Relaxed surfaces of TaSbO5 (P21/c)

Miller indices refer to the conventional cell with roughly a = 12.8 Å, b = 4.8 Å, c = 5.5 Å, beta = 103.9°. A slab's termination, or an adsorbate's site, needn't be the most stable one. Unless it was free, the lattice is the bulk crystal's, which may come from another functional.

A (21-1) slab (80 O, 16 Sb and 16 Ta atoms), relaxed in r2SCAN:
112
Lattice="7.3082 0 0 -1.405 13.4745 0 0 0 28.3425" pbc="T T F"
O 0.756 5.975 7.233
Sb 6.231 5.404 7.376
Sb 2.548 5.329 7.534
O 6.624 3.466 7.628
O 3.221 11.287 7.745
O 5.666 0.684 7.836
O 3.154 9.858 8.093
O 2.052 3.71 8.573
O 4.316 9.449 8.738
O 0.925 1.208 8.843
O 5.646 12.184 8.792
Ta 6.358 2.133 8.904
O 3.048 6.58 8.907
O 3.202 0.137 8.997
Ta 3.777 12.663 8.963
O 4.463 2.608 9.156
O 5.849 5.683 9.248
Ta 2.675 2.138 9.362
Ta 0.031 12.67 9.412
O 0.758 10.945 9.505
O -0.281 8.263 9.65
O 5.762 0.585 10.423
O 6.941 3.104 10.486
O 3.454 11.45 10.45
O 0.983 6.009 10.609
Sb 6.494 6.718 10.726
O 2.292 8.762 10.675
Sb 2.751 6.702 10.814
Sb 4.125 9.668 10.763
O 4.602 7.621 10.942
Sb 0.383 9.605 10.873
O 5.887 10.318 11.122
O -0.174 13.095 11.144
O 2.445 2.182 11.199
O 3.456 4.911 11.181
O 6.118 5.32 12.034
O -0.172 8.061 12.21
O 1.127 10.727 12.241
O 3.651 0.146 12.272
O 4.951 2.649 12.32
Ta 6.823 3.591 12.312
Ta 5.466 0.542 12.372
O 0.036 1.516 12.618
Ta 3.232 3.685 12.578
Ta 1.82 0.672 12.745
O 1.305 4.011 12.685
O 2.522 6.973 12.735
O 4.782 12.337 12.836
O 3.821 9.647 12.875
O 2.585 2.035 13.9
O 5.074 7.416 13.896
O 0.154 12.754 13.926
O 3.785 4.633 14.026
O -0.962 10.121 14.019
Sb 3.261 8.044 14.112
Sb 0.909 10.974 14.146
Sb -0.49 8.105 14.197
Sb 4.466 11.035 14.23
O 5.347 0.972 14.316
O 1.38 8.958 14.324
O 6.547 3.569 14.443
O 0.265 6.325 14.416
O 2.653 11.663 14.446
O 2.945 6.742 15.506
O 3.906 9.432 15.467
Ta 0.003 4.933 15.597
O 5.205 12.106 15.607
O 0.519 1.593 15.657
O 1.787 4.089 15.725
Ta 5.9 1.92 15.765
Ta 2.308 2.014 16.03
O 4.181 2.955 16.022
Ta 3.666 5.062 15.971
O 5.481 5.459 16.071
O -0.708 8.352 16.101
O 0.591 11.018 16.133
O 3.014 0.284 16.308
O 6.686 3.423 17.144
O 5.676 0.693 17.162
O 0.592 5.984 17.198
O 1.84 8.761 17.22
O 3.125 11.458 17.4
Sb 0.036 9.474 17.47
Sb 4.976 12.377 17.529
Sb 3.602 9.411 17.579
Sb 1.233 12.36 17.616
O 5.434 10.317 17.668
O -0.564 13.07 17.734
O 2.191 2.5 17.856
O 3.37 5.019 17.92
O 4.273 7.629 17.892
O 0.7 10.816 18.693
O -0.339 8.134 18.837
Ta 0.388 6.409 18.93
Ta 6.457 3.466 18.98
O 1.878 13.396 19.095
O 4.668 2.997 19.187
O 5.93 5.467 19.345
Ta 2.774 3.471 19.439
Ta 3.95 6.416 19.38
O 4.679 12.499 19.435
O 0.899 4.396 19.499
O 2.081 6.894 19.55
O 3.41 9.63 19.604
O 7.08 1.895 19.77
O 4.573 9.221 20.249
O 3.466 4.92 20.506
O 4.506 7.792 20.597
O 2.508 2.139 20.714
Sb 6.583 0.276 20.808
Sb 2.9 0.201 20.966
O -0.337 13.104 21.11
